Relaxed crystal structures

Zr2Ir3In2 (R-3m), relaxed in r2SCAN:
{"group": "R-3m", "cell": {"a": 4.611, "c": 21.779}, "sites": [["Zr", "6c", 0, 0, 0.3823], ["Ir", "3a", 0, 0, 0], ["Ir", "6c", 0, 0, 0.2571], ["In", "6c", 0, 0, 0.1299]]}

IrCdIn (Pmmm), relaxed in r2SCAN:
{"group": "Pmmm", "cell": {"a": 2.981, "b": 4.715, "c": 4.532}, "sites": [["Ir", "1a", 0, 0, 0], ["Cd", "1f", 0.5, 0.5, 0], ["In", "1d", 0.5, 0, 0.5]]}

MgIrIn (Pmmm), relaxed in r2SCAN:
{"group": "Pmmm", "cell": {"a": 2.974, "b": 4.538, "c": 4.544}, "sites": [["Ir", "1a", 0, 0, 0], ["Mg", "1f", 0.5, 0.5, 0], ["In", "1d", 0.5, 0, 0.5]]}

IrZnIn (P42/mmc), relaxed in r2SCAN:
{"group": "P4_2/mmc", "cell": {"a": 4.461, "c": 5.78}, "sites": [["Zn", "2c", 0, 0.5, 0], ["Ir", "2e", 0, 0, 0.25], ["In", "2d", 0, 0.5, 0.5]]}
